Relaxed structures: Fm-3m ScS(100) on I4/mmm MoSi2(001)

4 cells of ScS(100) on 5 of MoSi2(001), with [01-1] along [120]; the film is strained by −2.9% and −2.9% in the plane and +0.9% along its normal. The learned potential PET-MAD placed the film on the substrate, for up to three pairs of terminations. DFT then relaxed up to 6 Å on each side of the interface, with the rest of the substrate held and the rest of the film rigid, and the same atoms of each slab alone.

The interface (15 Mo, 20 S, 20 Sc and 30 Si atoms), relaxed in r2SCAN+rVV10:
85
Lattice="3.1979 6.3958 0 -6.3958 3.1979 0 0 0 38.4" pbc="T T F"
Si -1.597 1.596 7.326
Si -4.794 4.794 7.326
Si -1.597 4.794 7.326
Si 1.601 4.794 7.326
Si -1.596 7.992 7.326
Mo -3.198 3.196 8.566
Mo 0 3.196 8.566
Mo -3.198 6.394 8.566
Mo 0 6.394 8.566
Mo 3.198 6.394 8.566
Si -1.599 1.598 9.822
Si -4.796 4.795 9.822
Si -1.599 4.795 9.822
Si 1.599 4.795 9.822
Si -1.598 7.993 9.822
Si 0 0 11.125
Si -3.198 3.198 11.125
Si 0 3.198 11.125
Si -3.198 6.396 11.125
Si 0 6.396 11.125
Mo -1.599 1.599 12.397
Mo -4.797 4.797 12.397
Mo -1.599 4.797 12.397
Mo 1.599 4.797 12.397
Mo -1.599 7.995 12.397
Si 0.001 0.004 13.703
Si -3.202 3.199 13.703
Si 0.003 3.197 13.703
Si -3.199 6.392 13.703
Si 0 6.396 13.686
Si -1.591 1.604 15.012
Si -4.796 4.798 15.046
Si -1.607 4.793 15.011
Si 1.603 4.79 15.012
Si -1.603 8.004 15.012
Mo 0 6.397 16.246
Mo -6.375 3.199 16.297
Mo -3.198 3.22 16.297
Mo 0.001 3.178 16.297
Mo -3.219 6.396 16.297
Si -1.653 1.552 17.504
Si -1.547 4.843 17.503
Si 1.552 4.851 17.503
Si -1.553 7.944 17.504
Si -4.795 4.797 17.659
Sc -0.006 6.395 19.462
Sc -1.605 3.198 19.652
Sc -3.202 7.994 19.652
Sc -4.803 4.796 20.444
S -0.84 0.762 20.518
S -3.967 2.363 20.519
S 0.757 4.031 20.518
S -2.37 5.632 20.519
Sc -0.817 0.792 23.122
Sc -3.999 2.388 23.123
S -1.607 3.197 23.051
Sc 0.785 4.006 23.122
S -4.805 4.796 23.072
Sc -2.397 5.602 23.123
S -0.008 6.395 23.115
S -3.206 7.994 23.051
S -0.807 0.798 25.708
S -4.005 2.397 25.708
Sc -1.607 3.197 25.708
S 0.791 3.996 25.708
Sc -4.805 4.796 25.708
S -2.406 5.595 25.708
Sc -0.008 6.395 25.708
Sc -3.206 7.994 25.708
S -1.609 3.191 28.259
S -4.807 4.79 28.259
S -0.01 6.389 28.259
S -3.208 7.988 28.259
Sc -0.809 0.792 28.375
Sc -4.006 2.392 28.375
Sc 0.79 3.99 28.375
Sc -2.408 5.589 28.375
Sc -1.611 3.191 30.727
Sc -4.809 4.79 30.727
Sc -0.012 6.389 30.727
Sc -3.21 7.988 30.727
S -0.811 0.793 31.092
S -4.009 2.392 31.092
S 0.788 3.991 31.092
S -2.41 5.59 31.092

The strained slab of Fm-3m ScS(100) alone (20 S and 20 Sc atoms), relaxed in r2SCAN+rVV10:
40
Lattice="3.1979 6.3958 0 -6.3958 3.1979 0 0 0 24" pbc="T T F"
S -0.814 0.797 6.61
S -4.012 2.396 6.61
S 0.785 3.995 6.61
S -2.413 5.594 6.61
Sc -1.613 3.195 7.016
Sc -4.811 4.794 7.016
Sc -0.014 6.393 7.016
Sc -3.212 7.992 7.016
Sc -0.812 0.798 9.339
Sc -4.01 2.397 9.339
Sc 0.787 3.995 9.339
Sc -2.411 5.594 9.339
S -1.612 3.196 9.457
S -4.81 4.795 9.457
S -0.013 6.394 9.457
S -3.211 7.993 9.457
S -0.811 0.801 12.004
S -4.009 2.4 12.004
Sc -1.611 3.199 12.004
S 0.787 3.999 12.004
Sc -4.809 4.798 12.004
S -2.41 5.598 12.004
Sc -0.012 6.397 12.004
Sc -3.21 7.996 12.004
S -1.613 3.193 14.554
S -4.811 4.792 14.554
S -0.014 6.391 14.554
S -3.212 7.99 14.554
Sc -0.812 0.795 14.671
Sc -4.01 2.394 14.671
Sc 0.786 3.993 14.671
Sc -2.412 5.592 14.671
Sc -1.615 3.194 17.023
Sc -4.813 4.793 17.023
Sc -0.016 6.392 17.023
Sc -3.214 7.991 17.023
S -0.815 0.795 17.388
S -4.013 2.394 17.388
S 0.784 3.993 17.388
S -2.414 5.592 17.388
